Relaxed surfaces of Ti2GaN (P63/mmc)

Miller indices refer to the conventional cell with roughly a = 3.0 Å, c = 13.3 Å. A slab's termination, or an adsorbate's site, needn't be the most stable one. Unless it was free, the lattice is the bulk crystal's, which may come from another functional.

A (0001) slab (2 Ga, 2 N and 4 Ti atoms), relaxed in r2SCAN with the first 4 atoms held:
8
Lattice="2.9979 0 0 -1.499 2.5963 0 0 0 25.791" pbc="T T F"
Ti 1.499 0.865 6.119
N 0 0 7.244
Ti 0 1.731 8.392
Ga 1.499 0.865 10.565
Ti 0 1.731 12.72
N 0 0 13.866
Ti 1.499 0.865 15.039
Ga 0 1.731 17.201

A (0001) slab with Cl added as an adsorbate (1 Cl, 14 Ga, 14 N and 28 Ti atoms), relaxed in r2SCAN with the first 28 atoms held:
57
Lattice="-1.499 7.7888 0 -7.4948 2.5963 0 0 0 25.791" pbc="T T F"
Ga -2.998 1.731 6.082
Ga -7.495 4.327 6.082
Ga -4.497 4.327 6.082
Ga -1.499 4.327 6.082
Ga -5.996 6.923 6.082
Ga -2.998 6.923 6.082
Ga -7.495 9.52 6.082
Ti -1.499 0.865 8.243
Ti -5.996 3.462 8.243
Ti -2.998 3.462 8.243
Ti -7.495 6.058 8.243
Ti -4.497 6.058 8.243
Ti -1.499 6.058 8.243
Ti -5.996 8.654 8.243
N 0 0 9.413
N -4.497 2.596 9.413
N -1.499 2.596 9.413
N -5.996 5.193 9.413
N -2.998 5.193 9.413
N -7.495 7.789 9.413
N -4.497 7.789 9.413
Ti -2.998 1.731 10.565
Ti -7.495 4.327 10.565
Ti -4.497 4.327 10.565
Ti -1.499 4.327 10.565
Ti -5.996 6.923 10.565
Ti -2.998 6.923 10.565
Ti -7.495 9.52 10.565
Ga -1.499 0.865 12.72
Ga -5.983 3.466 12.719
Ga -3.008 3.471 12.719
Ga -4.5 6.045 12.719
Ga -7.5 6.058 12.715
Ga -1.496 6.063 12.715
Ga -5.993 8.65 12.715
Ti -3.005 1.738 14.882
Ti -7.485 4.329 14.882
Ti -4.497 4.327 14.909
Ti -1.51 4.33 14.879
Ti -5.993 6.913 14.879
Ti -3.001 6.914 14.882
Ti -7.487 9.527 14.879
N -1.483 2.585 16.014
N -7.495 7.789 16.014
N -4.495 7.809 16.014
N -1.517 7.78 16.014
N -4.496 2.598 16.066
N -5.994 5.191 16.066
N -3 5.192 16.066
Ti -1.499 0.865 17.143
Ti -6.032 3.437 17.168
Ti -2.958 3.443 17.168
Ti -7.516 6.074 17.152
Ti -4.5 6.102 17.168
Ti -1.474 6.068 17.152
Ti -6 8.628 17.152
Cl -4.497 4.327 18.925

A (0001) slab with Cl added as an adsorbate (1 Cl, 14 Ga, 14 N and 28 Ti atoms), relaxed in r2SCAN with the first 28 atoms held:
57
Lattice="-1.499 7.7888 0 -7.4948 2.5963 0 0 0 25.791" pbc="T T F"
Ga -2.998 1.731 6.082
Ga -7.495 4.327 6.082
Ga -4.497 4.327 6.082
Ga -1.499 4.327 6.082
Ga -5.996 6.923 6.082
Ga -2.998 6.923 6.082
Ga -7.495 9.52 6.082
Ti -1.499 0.865 8.243
Ti -5.996 3.462 8.243
Ti -2.998 3.462 8.243
Ti -7.495 6.058 8.243
Ti -4.497 6.058 8.243
Ti -1.499 6.058 8.243
Ti -5.996 8.654 8.243
N 0 0 9.413
N -4.497 2.596 9.413
N -1.499 2.596 9.413
N -5.996 5.193 9.413
N -2.998 5.193 9.413
N -7.495 7.789 9.413
N -4.497 7.789 9.413
Ti -2.998 1.731 10.565
Ti -7.495 4.327 10.565
Ti -4.497 4.327 10.565
Ti -1.499 4.327 10.565
Ti -5.996 6.923 10.565
Ti -2.998 6.923 10.565
Ti -7.495 9.52 10.565
Ga -1.498 0.864 12.717
Ga -5.998 3.461 12.717
Ga -2.998 3.462 12.717
Ga -7.499 6.056 12.714
Ga -4.493 6.056 12.714
Ga -1.498 6.06 12.717
Ga -5.996 8.658 12.714
Ti -2.992 1.733 14.887
Ti -7.495 4.335 14.883
Ti -4.498 4.321 14.887
Ti -1.503 4.331 14.887
Ti -5.996 6.923 14.875
Ti -3.005 6.92 14.883
Ti -7.488 9.516 14.883
N 0 0 16.001
N -4.496 2.59 16.038
N -1.494 2.6 16.038
N -6.002 5.19 16.028
N -3.004 5.195 16.038
N -7.493 7.796 16.028
N -4.492 7.784 16.028
Ti -4.534 6.036 17.146
Ti -7.495 6.102 17.146
Ti -5.958 8.633 17.146
Ti -1.495 0.87 17.177
Ti -5.994 3.456 17.177
Ti -2.998 3.462 17.155
Ti -1.505 6.059 17.177
Cl 0 0 18.982
